Relaxed structures: P63/mmc Ti(0001) on Pbcn MgNb2O6(010)

10 cells of Ti(0001) on 1 of MgNb2O6(010), with [1-100] along [001]; the film is strained by −1.2% and −3.4% in the plane and +1.4% along its normal. The learned potential PET-MAD placed the film on the substrate, for up to three pairs of terminations. DFT then relaxed up to 6 Å on each side of the interface, with the rest of the substrate held and the rest of the film rigid, and the same atoms of each slab alone.

The interface (14 Mg, 28 Nb, 84 O and 50 Ti atoms), relaxed in r2SCAN+rVV10:
176
Lattice="5.0143 0 0 0 14.1566 0 0 0 43.2" pbc="T T F"
O 0.018 1.332 6.877
O 2.479 12.821 6.879
O 2.7 3.507 7.017
O 4.681 5.862 7.044
O 2.834 8.294 7.039
O 4.818 10.651 7.02
Mg 1.251 7.076 7.548
Nb 1.281 2.305 7.686
Nb 1.22 11.848 7.693
Nb 3.724 4.78 8.107
Nb 3.792 9.37 8.104
Mg 3.756 14.154 8.119
O 0.283 3.611 8.635
O 2.144 5.727 8.629
O 0.36 8.429 8.627
O 2.223 10.541 8.636
O 2.195 1.081 8.653
O 0.307 13.076 8.659
O 4.62 1.171 9.846
O 4.645 5.752 9.806
O 2.875 8.401 9.802
O 2.895 12.981 9.842
O 2.84 3.604 9.905
O 4.681 10.553 9.906
Mg 1.252 0 10.181
Nb 1.215 4.846 10.314
Nb 1.291 9.312 10.312
Nb 3.757 2.258 10.998
Nb 3.764 11.9 10.997
Mg 3.76 7.078 11.116
O 0.381 3.473 11.392
O 2.065 5.968 11.435
O 0.443 8.188 11.434
O 2.128 10.684 11.39
O 2.158 1.335 11.48
O 0.349 12.822 11.482
O 4.654 1.344 12.667
O 4.572 5.958 12.712
O 2.949 8.199 12.712
O 2.867 12.812 12.667
O 2.911 3.456 12.769
O 4.611 10.701 12.769
Mg 1.254 7.078 13.005
Nb 1.264 2.256 13.115
Nb 1.244 11.901 13.115
Nb 3.771 4.822 13.861
Nb 3.751 9.334 13.861
Mg 3.761 0 13.972
O 0.403 3.622 14.207
O 2.104 10.534 14.207
O 2.065 1.121 14.265
O 2.147 5.734 14.31
O 0.36 8.423 14.31
O 0.442 13.036 14.265
O 4.654 5.734 15.509
O 2.867 8.423 15.509
O 4.572 1.121 15.554
O 2.911 3.622 15.611
O 4.611 10.534 15.611
O 2.949 13.036 15.554
Mg 1.254 0 15.847
Nb 1.264 4.822 15.958
Nb 1.244 9.334 15.958
Nb 3.771 2.256 16.703
Nb 3.751 11.901 16.703
Mg 3.761 7.078 16.814
O 0.403 3.456 17.05
O 2.104 10.701 17.05
O 2.065 5.958 17.107
O 0.442 8.199 17.107
O 2.147 1.344 17.152
O 0.36 12.812 17.152
O 4.654 1.344 18.351
O 4.572 5.958 18.396
O 2.949 8.199 18.396
O 2.867 12.812 18.351
O 2.911 3.456 18.453
O 4.611 10.701 18.453
Mg 1.254 7.078 18.689
Nb 1.264 2.256 18.8
Nb 1.244 11.901 18.8
Nb 3.771 4.822 19.546
Nb 3.751 9.334 19.546
Mg 3.761 0 19.656
O 2.065 1.121 19.949
O 0.403 3.622 19.892
O 2.104 10.534 19.892
O 0.442 13.036 19.949
O 2.147 5.734 19.994
O 0.36 8.423 19.994
O 4.621 1.177 21.097
O 4.694 5.77 21.117
O 2.804 8.372 21.166
O 4.696 10.603 21.22
O 2.945 3.699 21.281
O 2.885 12.996 21.277
Mg 1.243 0.063 21.594
Nb 1.281 4.844 21.616
Nb 1.216 9.367 21.651
Nb 3.903 2.304 22.331
Mg 3.734 6.988 22.343
Nb 3.757 11.874 22.398
O 0.589 3.475 22.722
O 2.451 1.187 22.927
O 2.037 5.969 22.896
O 0.162 8.365 22.873
O 2.454 10.337 22.878
O 0.136 13.058 23.03
O 4.935 1.404 23.739
O 4.539 5.869 23.872
O 4.963 10.756 23.904
O 3.133 3.46 24.029
O 2.762 12.574 24.101
Mg 3.685 0.115 24.328
Mg 0.881 7.162 24.313
Nb 1.438 2.438 24.482
Nb 3.635 9.471 24.599
O 2.718 7.712 24.72
Nb 3.058 5.256 24.846
Nb 1.017 12.094 24.798
O 2.056 10.312 25.627
O 2.415 1.08 25.728
O 4.965 8.333 25.764
O 4.929 13.611 25.841
O 4.933 2.598 25.89
O 1.535 5.9 26.05
Ti 0.743 4.151 26.723
Ti 3.052 8.262 26.738
Ti 3.242 2.727 26.878
Ti 0.555 9.816 27.017
Ti 0.757 1.251 27.102
Ti 0.359 6.935 27.225
Ti 3.026 11.146 27.178
Ti 3.167 13.966 27.168
Ti 0.587 12.6 27.447
Ti 3.059 5.484 27.53
Ti 1.673 2.796 29.26
Ti 1.524 8.308 29.289
Ti 4.004 9.684 29.332
Ti 4.009 1.213 29.354
Ti 4.16 3.927 29.392
Ti 1.446 11.062 29.491
Ti 3.855 12.532 29.492
Ti 1.51 14.055 29.506
Ti 1.298 5.528 29.559
Ti 3.968 6.997 29.558
Ti 0.573 1.245 31.813
Ti 3.08 2.661 31.813
Ti 0.573 4.076 31.813
Ti 3.08 5.492 31.813
Ti 0.573 6.907 31.813
Ti 3.08 8.323 31.813
Ti 0.573 9.739 31.813
Ti 3.08 11.155 31.813
Ti 0.573 12.57 31.813
Ti 3.08 13.986 31.813
Ti 3.969 1.24 34.198
Ti 1.462 2.656 34.198
Ti 3.969 4.072 34.198
Ti 1.462 5.487 34.198
Ti 3.969 6.903 34.198
Ti 1.462 8.318 34.198
Ti 3.969 9.734 34.198
Ti 1.462 11.15 34.198
Ti 3.969 12.565 34.198
Ti 1.462 13.981 34.198
Ti 0.585 1.238 36.401
Ti 3.092 2.653 36.401
Ti 0.585 4.069 36.401
Ti 3.092 5.485 36.401
Ti 0.585 6.9 36.401
Ti 3.092 8.316 36.401
Ti 0.585 9.732 36.401
Ti 3.092 11.147 36.401
Ti 0.585 12.563 36.401
Ti 3.092 13.979 36.401

The slab of Pbcn MgNb2O6(010) alone (14 Mg, 28 Nb and 84 O atoms), relaxed in r2SCAN+rVV10:
126
Lattice="5.0143 0 0 0 14.1566 0 0 0 32" pbc="T T F"
O 0.018 1.332 6.547
O 2.479 12.821 6.549
O 2.7 3.507 6.687
O 4.681 5.862 6.714
O 2.834 8.294 6.708
O 4.818 10.651 6.689
Mg 1.251 7.076 7.218
Nb 1.281 2.305 7.356
Nb 1.22 11.848 7.363
Nb 3.724 4.78 7.776
Nb 3.792 9.37 7.774
Mg 3.756 14.154 7.789
O 2.195 1.081 8.323
O 0.283 3.611 8.304
O 2.144 5.727 8.299
O 0.36 8.429 8.297
O 2.223 10.541 8.306
O 0.307 13.076 8.329
O 4.62 1.171 9.515
O 4.645 5.752 9.475
O 2.875 8.401 9.472
O 2.895 12.981 9.512
O 2.84 3.604 9.574
O 4.681 10.553 9.575
Mg 1.252 0 9.851
Nb 1.215 4.846 9.983
Nb 1.291 9.312 9.982
Nb 3.757 2.258 10.668
Nb 3.764 11.9 10.667
Mg 3.76 7.078 10.786
O 0.381 3.473 11.062
O 2.065 5.968 11.105
O 0.443 8.188 11.104
O 2.128 10.684 11.06
O 2.158 1.335 11.15
O 0.349 12.822 11.152
O 4.654 1.344 12.337
O 2.867 12.812 12.337
O 2.911 3.456 12.439
O 4.572 5.958 12.382
O 2.949 8.199 12.382
O 4.611 10.701 12.439
Mg 1.254 7.078 12.675
Nb 1.264 2.256 12.785
Nb 1.244 11.901 12.785
Nb 3.771 4.822 13.531
Nb 3.751 9.334 13.531
Mg 3.761 0 13.642
O 2.065 1.121 13.935
O 0.403 3.622 13.877
O 2.104 10.534 13.877
O 0.442 13.036 13.935
O 2.147 5.734 13.98
O 0.36 8.423 13.98
O 4.572 1.121 15.224
O 4.654 5.734 15.179
O 2.867 8.423 15.179
O 2.949 13.036 15.224
O 2.911 3.622 15.281
O 4.611 10.534 15.281
Mg 1.254 0 15.517
Nb 1.264 4.822 15.627
Nb 1.244 9.334 15.627
Nb 3.771 2.256 16.373
Nb 3.751 11.901 16.373
Mg 3.761 7.078 16.484
O 0.403 3.456 16.72
O 2.104 10.701 16.72
O 2.147 1.344 16.822
O 2.065 5.958 16.777
O 0.442 8.199 16.777
O 0.36 12.812 16.822
O 4.654 1.344 18.021
O 2.867 12.812 18.021
O 2.911 3.456 18.123
O 4.572 5.958 18.066
O 2.949 8.199 18.066
O 4.611 10.701 18.123
Mg 1.254 7.078 18.359
Nb 1.264 2.256 18.47
Nb 1.244 11.901 18.47
Nb 3.771 4.822 19.215
Nb 3.751 9.334 19.215
Mg 3.761 0 19.326
O 2.065 1.121 19.619
O 0.403 3.622 19.562
O 2.104 10.534 19.562
O 0.442 13.036 19.619
O 2.147 5.734 19.664
O 0.36 8.423 19.664
O 4.571 1.115 20.898
O 2.883 3.607 20.94
O 4.667 5.739 20.853
O 2.855 8.418 20.853
O 4.639 10.551 20.94
O 2.951 13.042 20.898
Mg 1.254 0.001 21.21
Nb 1.255 4.816 21.332
Nb 1.253 9.342 21.332
Nb 3.723 2.23 22.028
Nb 3.8 11.928 22.028
Mg 3.761 7.079 22.148
O 0.324 3.478 22.432
O 2.186 10.679 22.432
O 2.129 1.33 22.521
O 2.126 5.891 22.493
O 0.381 8.268 22.493
O 0.381 12.828 22.52
O 4.649 1.346 23.702
O 2.788 3.461 23.694
O 4.707 6.001 23.668
O 2.815 8.156 23.667
O 4.736 10.698 23.694
O 2.875 12.812 23.702
Nb 1.219 2.294 24.23
Mg 1.255 7.078 24.222
Nb 1.291 11.864 24.229
Nb 3.796 4.77 24.627
Nb 3.728 9.387 24.625
Mg 3.762 0.001 24.799
O 2.167 1.211 25.295
O 0.206 3.58 25.301
O 2.304 10.578 25.3
O 0.344 12.948 25.295
O 2.542 5.733 25.456
O 4.98 8.424 25.455

The strained slab of P63/mmc Ti(0001) alone (50 Ti atoms), relaxed in r2SCAN+rVV10:
50
Lattice="5.0143 0 0 0 14.1566 0 0 0 22.4" pbc="T T F"
Ti 0.586 1.27 6.613
Ti 3.093 2.685 6.61
Ti 0.586 4.1 6.607
Ti 3.093 5.515 6.614
Ti 0.587 6.932 6.613
Ti 3.094 8.347 6.604
Ti 0.586 9.763 6.614
Ti 3.092 11.178 6.614
Ti 0.585 12.594 6.607
Ti 3.093 14.009 6.613
Ti 3.975 1.27 8.802
Ti 1.47 2.686 8.802
Ti 3.979 4.1 8.802
Ti 1.468 5.514 8.803
Ti 3.976 6.934 8.801
Ti 1.474 8.347 8.802
Ti 3.975 9.76 8.802
Ti 1.468 11.181 8.803
Ti 3.979 12.593 8.803
Ti 1.468 14.008 8.801
Ti 0.573 1.27 11.202
Ti 3.08 2.686 11.202
Ti 0.573 4.101 11.202
Ti 3.08 5.517 11.202
Ti 0.573 6.933 11.202
Ti 3.08 8.348 11.202
Ti 0.573 9.764 11.202
Ti 3.08 11.18 11.202
Ti 0.573 12.595 11.202
Ti 3.08 14.011 11.202
Ti 3.969 1.265 13.587
Ti 1.461 2.681 13.587
Ti 3.969 4.097 13.587
Ti 1.461 5.512 13.587
Ti 3.969 6.928 13.587
Ti 1.461 8.344 13.587
Ti 3.969 9.759 13.587
Ti 1.461 11.175 13.587
Ti 3.969 12.591 13.587
Ti 1.461 14.006 13.587
Ti 0.585 1.263 15.79
Ti 3.092 2.678 15.79
Ti 0.585 4.094 15.79
Ti 3.092 5.51 15.79
Ti 0.585 6.925 15.79
Ti 3.092 8.341 15.79
Ti 0.585 9.757 15.79
Ti 3.092 11.172 15.79
Ti 0.585 12.588 15.79
Ti 3.092 14.004 15.79
